Relaxed structures from a DFT study of a regular O atom near the interface of amorphous SiO2 on amorphous InGaZnO4

They can include metastable forms and reference structures, such as a clean host or a free molecule. Learned potentials proposed many of the starting structures, and made any amorphous part.

A reaction's end (Ga20HIn20O150Si35Zn20, charge +1), relaxed in HSE06:
246
Lattice="11 0 0 0 11 0 0 0 26.3236" pbc="T T T"
Si 9.334 10.078 0.085
O 7.639 9.974 0.175
O 9.771 0.557 0.364
O 6.714 1.895 0.394
O 4.634 3.763 0.537
O 1.604 7.46 0.522
Zn 8.848 2.145 0.613
Zn 0.415 5.786 0.62
Ga 6.282 0.16 0.732
O 2.152 2.507 0.729
O 2.194 10.476 0.812
In 5.399 5.791 0.935
O 9.509 6.089 0.934
O 6.609 7.475 1.09
O 10.011 9.045 1.159
In 8.608 7.617 1.871
Zn 2.962 3.882 2.014
Ga 0.938 8.688 1.955
In 1.907 1 2.216
O 9.026 3.23 2.184
O 1.022 4.723 2.2
O 6.041 10.77 2.477
O 4.303 5.403 2.665
O 2.714 8.457 2.85
Zn 4.621 9.386 2.796
Ga 10.667 3.59 2.883
O 10.951 7.457 3.081
O 0.751 10.24 3.112
O 5.967 2.828 3.179
O 0.404 1.975 3.287
O 3.091 2.526 3.45
O 3.507 10.933 3.368
Zn 7.836 2.503 3.494
O 8.153 8.555 3.637
Ga 5.537 4.498 3.805
Zn 3.644 6.984 3.779
O 7.001 5.6 3.907
Zn 0.769 5.886 3.95
Zn 7.403 10.303 3.875
In 5.027 1.2 4.038
Ga 2.225 9.861 4.184
O 8.539 0.844 4.251
O 5.129 8.187 4.286
O 10.338 4.506 4.508
In 10.622 0.617 4.664
In 9.935 8.159 4.776
O 2.403 6.117 4.944
Zn 6.828 7.385 4.863
Ga 2.548 2.197 5.196
O 6.136 10.865 5.266
O 1.727 0.548 5.396
In 8.391 4.941 5.388
O 4.746 4.572 5.461
O 7.283 3.161 5.577
O 2.629 9.002 5.718
O 10.558 9.827 5.707
O 8.569 6.955 5.804
O 4.247 1.88 5.913
Zn 5.044 9.3 6.005
O 0.176 7.003 6.098
O 10.103 1.857 6.316
O 1.851 3.558 6.26
Ga 3.137 4.972 6.306
In 7.933 1.268 6.381
Zn 10.86 3.652 6.363
Ga 1.875 7.527 6.536
Ga 5.628 3.522 6.753
O 6.227 7.949 6.977
O 9.438 4.793 7.284
In 1.996 10.48 7.269
O 8.183 10.505 7.425
O 2.985 6.38 7.456
Ga 10.019 6.619 7.523
O 6.121 1.838 7.608
Zn 10.045 9.817 7.59
O 4.233 10.152 7.582
Ga 4.493 0.972 7.666
O 6.586 4.907 7.672
O 3.979 3.89 7.905
Ga 7.525 8.855 7.897
O 2.727 1.267 8.163
O 9.214 8.12 8.246
O 1.567 8.614 8.182
Zn 10.351 1.648 8.359
O 8.474 2.232 8.448
Zn 5.701 6.629 8.407
Ga 2.381 3.018 8.474
O 0.306 10.975 8.451
Ga 7.953 4.033 8.612
O 0.546 3.255 8.743
O 0.366 6.152 8.788
Ga 6.786 1.497 9.414
In 2.291 6.97 9.412
O 4.347 7.645 9.51
O 6.848 9.145 9.6
O 5.012 0.723 9.681
Ga 10.778 4.676 9.674
In 4.747 9.624 9.732
Zn 4.812 4.088 9.839
O 6.61 3.316 9.933
O 8.945 4.894 9.928
Zn 0.91 9.649 10.004
O 3.106 3.014 10.261
O 6.301 6.149 10.431
O 3.498 5.557 10.577
O 7.653 0.738 10.839
O 2.85 10.129 10.754
In 8.339 9.712 10.908
O 10.298 10.363 10.863
In 3.149 1.124 11.033
O 1.386 7.995 11.097
Ga 7.936 5.845 11.221
O 0.535 4.972 11.332
Ga 4.785 6.738 11.322
O 9.772 2.509 11.449
Zn 2.369 4.286 11.537
O 8.985 7.273 11.679
In 7.744 2.661 11.822
Ga 10.591 0.902 11.871
O 1.287 1.593 12.014
O 4.754 8.492 12.066
O 5.728 2.51 12.367
In 0.129 6.908 12.354
Zn 10.57 3.839 12.628
O 7.604 4.638 12.576
In 2.7 8.908 12.732
O 7.571 9.492 12.816
O 3.619 1.15 13.094
O 4.579 5.72 13.081
O 9.938 0.042 13.433
O 2.2 6.86 13.393
O 2.473 4.176 13.468
Zn 8.511 7.909 13.533
Ga 5.76 9.205 13.532
Si 5.133 1.552 13.56
O 5.938 0.142 13.678
O 10.239 5.499 13.657
O 10.405 8.382 13.705
Zn 7.918 0.203 13.77
O 1.379 10.121 13.756
In 5.976 4.239 13.899
Si 3.132 5.628 13.902
In 1.923 2.078 14.019
O 8.244 2.101 14.015
O 10.876 2.695 14.162
Si 10.849 9.869 14.152
O 6.678 7.794 14.432
O 4.092 9.221 14.521
O 5.143 2.557 14.797
Si 9.482 2.551 14.983
Si 9.763 5.454 15.197
O 8.667 6.645 15.434
O 6.359 5.329 15.528
O 3.432 5.642 15.493
O 9.103 4.026 15.551
Si 7.023 6.747 15.636
O 10.39 10.018 15.716
O 2.123 2.016 15.995
O 0.047 5.693 16.133
Si 4.071 9.699 16.08
O 9.741 1.546 16.218
O 5.392 10.605 16.282
O 7.914 10.773 16.448
O 2.766 10.522 16.524
Si 9.521 0.006 16.642
Si 3.603 5.124 17.017
O 4.416 3.754 17.099
O 6.671 7.401 17.072
O 4.244 8.47 17.101
Si 6.535 0.188 17.229
Si 2.491 1.004 17.156
O 6.338 1.784 17.404
O 2.101 4.961 17.633
Si 0.59 5.53 17.624
Si 4.989 2.525 17.939
Si 5.271 7.504 17.874
O 3.811 1.425 18.023
O 4.452 6.125 17.978
O 1.298 0.915 18.247
O 9.932 10.763 18.175
O 0.587 7.023 18.268
O 10.596 4.583 18.496
O 6.505 10.52 18.705
Si 10.927 0.707 19.036
O 10.099 2.079 19.261
O 5.723 8.076 19.341
O 5.408 3.079 19.426
O 2.623 8.175 19.582
Si 10.323 3.59 19.734
Si 1.202 7.403 19.691
Si 5.894 9.614 19.876
O 3.093 3.835 20.333
O 4.38 10.012 20.323
O 0.235 0.023 20.46
O 1.483 6.029 20.49
O 0.213 8.369 20.526
O 0.61 3.562 20.702
Si 4.663 3.768 20.651
O 9.082 4.088 20.673
Si 3.335 8.91 20.835
O 5.069 5.331 20.915
Si 1.815 4.548 20.98
O 6.755 9.774 21.225
Si 0.611 9.731 21.326
O 2.192 9.652 21.69
O 4.038 7.729 21.752
O 4.944 3.005 22.043
Si 5.02 6.499 21.975
Si 8.818 3.946 22.258
O 6.497 6.923 22.349
O 7.524 3.033 22.531
O 2.081 4.72 22.565
O 10.846 9.795 22.726
Si 6.778 10.355 22.749
O 8.901 8.035 22.818
O 6.084 0.815 22.867
Si 6.105 2.411 22.997
O 10.143 3.407 23.006
O 8.548 5.403 22.977
O 8.352 10.601 23.078
Si 7.871 6.87 23.182
Si 9.443 9.465 23.398
O 4.39 5.723 23.475
O 6.127 9.317 23.78
Si 2.78 5.066 23.921
H 4.627 6.265 24.268
O 5.759 2.886 24.509
Si 10.549 3.425 24.579
O 2.251 6.414 24.616
O 0.724 2.341 24.815
O 2.897 3.742 24.808
O 7.539 6.89 24.773
O 9.678 9.386 24.982
O 3.001 0.949 25.101
O 2.842 9.098 25.075
O 10.912 4.911 25.16
O 9.122 3.18 25.335
Si 2.219 2.359 25.448
In 8.687 5.261 25.617
In 6.235 8.494 25.613
Si 2.73 7.584 25.662
O 4.323 7.126 25.914
Si 3.19 10.501 25.875
Si 5.941 3.209 26.086
O 6.86 4.557 26.291
O 4.805 10.304 26.278

A reaction's end (Ga20HIn20O150Si35Zn20, charge +1), relaxed in HSE06:
246
Lattice="11 0 0 0 11 0 0 0 26.3236" pbc="T T T"
Si 9.383 10.096 0.084
O 7.688 10.009 0.218
O 9.845 0.563 0.375
O 6.746 1.891 0.391
O 1.567 7.463 0.508
Zn 8.881 2.14 0.595
O 4.702 3.775 0.552
Zn 0.414 5.748 0.619
Ga 6.279 0.171 0.74
O 2.187 2.524 0.729
O 2.224 10.488 0.811
O 9.508 6.069 0.926
In 5.53 5.732 1.026
O 6.612 7.486 1.062
O 10.052 9.04 1.14
In 8.659 7.607 1.873
Zn 2.964 3.889 2.014
Ga 0.914 8.69 1.967
In 1.905 1.01 2.203
O 9.027 3.215 2.179
O 1.016 4.723 2.211
O 6.021 10.771 2.478
O 4.293 5.399 2.667
O 2.684 8.452 2.846
Zn 4.595 9.392 2.789
Ga 10.66 3.586 2.886
O 10.911 7.457 3.085
O 0.738 10.249 3.107
O 5.952 2.812 3.182
O 0.408 1.978 3.293
O 3.489 10.931 3.373
O 3.09 2.53 3.455
Zn 7.824 2.497 3.477
O 8.145 8.568 3.602
Ga 5.51 4.47 3.824
O 6.975 5.58 3.844
Zn 3.617 6.981 3.777
Zn 7.387 10.308 3.872
In 5.011 1.191 4.049
Zn 0.742 5.887 3.957
Ga 2.202 9.869 4.191
O 8.525 0.845 4.253
O 5.109 8.182 4.27
O 10.317 4.505 4.505
In 10.61 0.619 4.662
Zn 6.805 7.38 4.802
In 9.901 8.161 4.79
O 2.38 6.116 4.944
Ga 2.532 2.196 5.197
O 6.119 10.853 5.266
O 1.715 0.545 5.401
In 8.367 4.944 5.373
O 4.731 4.581 5.474
O 7.262 3.169 5.575
O 2.612 8.995 5.715
O 10.549 9.826 5.702
O 8.506 6.956 5.754
O 4.231 1.882 5.918
Zn 5.033 9.29 6.011
O 0.145 6.997 6.102
O 10.09 1.858 6.314
O 1.832 3.558 6.255
Ga 3.115 4.971 6.312
In 7.924 1.275 6.384
Zn 10.841 3.655 6.365
Ga 1.849 7.526 6.536
Ga 5.609 3.524 6.767
O 6.204 7.954 6.99
O 9.419 4.803 7.272
In 1.988 10.475 7.275
O 8.176 10.502 7.414
O 2.959 6.38 7.456
O 6.109 1.837 7.608
Ga 10.026 6.604 7.554
Zn 10.035 9.814 7.588
O 4.215 10.149 7.583
Ga 4.481 0.969 7.672
O 6.57 4.908 7.676
O 3.96 3.891 7.908
Ga 7.51 8.859 7.896
O 2.714 1.266 8.166
O 9.2 8.11 8.222
O 1.543 8.608 8.18
Zn 10.339 1.644 8.361
O 8.464 2.237 8.443
Zn 5.696 6.633 8.414
Ga 2.368 3.015 8.484
O 0.293 10.972 8.451
Ga 7.939 4.037 8.615
O 0.532 3.25 8.744
O 0.363 6.138 8.805
Ga 6.772 1.503 9.418
In 2.284 6.973 9.417
O 4.337 7.646 9.513
O 6.846 9.153 9.604
O 5.002 0.723 9.68
Ga 10.771 4.661 9.694
In 4.742 9.623 9.742
Zn 4.803 4.091 9.847
O 6.599 3.32 9.933
O 8.937 4.9 9.923
Zn 0.899 9.652 10.014
O 3.097 3.014 10.265
O 6.296 6.155 10.434
O 3.494 5.556 10.578
O 7.646 0.744 10.835
O 2.84 10.13 10.753
In 8.329 9.724 10.924
O 10.289 10.372 10.865
In 3.137 1.123 11.038
O 1.378 7.997 11.098
Ga 7.93 5.845 11.225
O 0.532 4.968 11.343
Ga 4.779 6.738 11.329
O 9.768 2.516 11.45
Zn 2.367 4.286 11.545
O 8.982 7.271 11.682
In 7.74 2.655 11.835
Ga 10.585 0.907 11.881
O 1.281 1.598 12.02
O 4.749 8.499 12.063
O 5.72 2.505 12.361
In 0.127 6.908 12.361
Zn 10.566 3.839 12.642
O 7.598 4.635 12.575
In 2.697 8.911 12.743
O 7.572 9.496 12.832
O 3.613 1.144 13.094
O 4.575 5.72 13.078
O 9.93 0.044 13.438
O 2.198 6.861 13.391
O 2.471 4.176 13.473
Zn 8.509 7.905 13.538
Ga 5.755 9.204 13.537
Si 5.127 1.549 13.557
O 5.934 0.141 13.678
O 10.242 5.5 13.664
O 10.403 8.386 13.705
Zn 7.912 0.2 13.815
O 1.373 10.128 13.757
In 5.969 4.236 13.9
Si 3.13 5.63 13.905
In 1.921 2.076 14.029
O 8.242 2.105 14.025
O 10.873 2.69 14.167
Si 10.843 9.872 14.156
O 6.664 7.777 14.415
O 4.087 9.223 14.524
O 5.135 2.555 14.791
Si 9.481 2.554 14.995
Si 9.766 5.461 15.206
O 8.662 6.65 15.424
O 6.365 5.318 15.528
O 3.436 5.647 15.491
O 9.11 4.031 15.559
Si 7.017 6.742 15.629
O 10.384 10.019 15.719
O 2.119 2.016 16.001
O 0.045 5.714 16.141
Si 4.067 9.698 16.087
O 9.741 1.547 16.227
O 5.393 10.6 16.282
O 7.91 10.782 16.442
O 2.765 10.526 16.527
Si 9.519 0.006 16.651
Si 3.604 5.122 17.017
O 4.41 3.748 17.085
O 6.665 7.406 17.055
O 4.237 8.466 17.102
Si 6.529 0.193 17.233
Si 2.488 1.006 17.166
O 6.328 1.787 17.403
O 2.103 4.958 17.626
Si 0.594 5.529 17.631
Si 4.984 2.533 17.947
Si 5.272 7.502 17.872
O 3.805 1.43 18.032
O 4.46 6.12 17.971
O 1.289 0.913 18.248
O 9.928 10.755 18.182
O 0.597 7.011 18.294
O 10.598 4.567 18.481
O 6.503 10.526 18.707
Si 10.923 0.702 19.046
O 10.082 2.068 19.262
O 5.743 8.076 19.325
O 5.406 3.106 19.419
O 2.642 8.128 19.617
Si 10.336 3.579 19.726
Si 1.208 7.382 19.723
Si 5.901 9.604 19.874
O 4.389 9.986 20.334
O 3.115 3.887 20.362
O 0.242 0.022 20.47
O 1.437 6.013 20.542
O 0.223 8.376 20.532
O 0.637 3.52 20.668
Si 4.69 3.818 20.656
O 9.112 4.105 20.674
O 5.132 5.359 20.921
Si 3.362 8.869 20.865
Si 1.807 4.532 21.018
O 6.778 9.77 21.214
Si 0.637 9.73 21.33
O 2.214 9.642 21.695
O 4.065 7.716 21.79
O 4.969 3.01 22.028
Si 4.992 6.438 22.097
Si 8.847 3.953 22.256
O 6.49 6.913 22.41
O 7.553 3.044 22.53
O 2.003 4.651 22.613
O 10.882 9.79 22.74
Si 6.812 10.374 22.723
O 6.114 0.826 22.839
O 8.911 8.044 22.798
Si 6.128 2.422 22.977
O 10.176 3.408 22.994
O 8.582 5.405 23
O 8.389 10.618 23.047
Si 7.886 6.873 23.174
Si 9.463 9.47 23.378
O 4.357 5.685 23.456
O 6.17 9.357 23.786
Si 2.864 5.081 23.867
O 5.79 2.87 24.501
Si 10.59 3.411 24.562
O 2.209 6.419 24.566
O 0.774 2.344 24.808
O 2.938 3.78 24.831
O 7.624 6.918 24.786
H 4.454 6.586 25.016
O 9.664 9.395 24.973
O 3.049 0.969 25.111
O 2.839 9.107 25.075
O 10.92 4.901 25.168
O 9.161 3.148 25.313
Si 2.271 2.394 25.439
In 8.739 5.248 25.568
Si 2.606 7.596 25.595
In 6.416 8.536 25.586
O 4.266 7.055 25.868
Si 3.219 10.516 25.875
Si 5.983 3.206 26.066
O 6.925 4.543 26.274
O 4.83 10.286 26.272
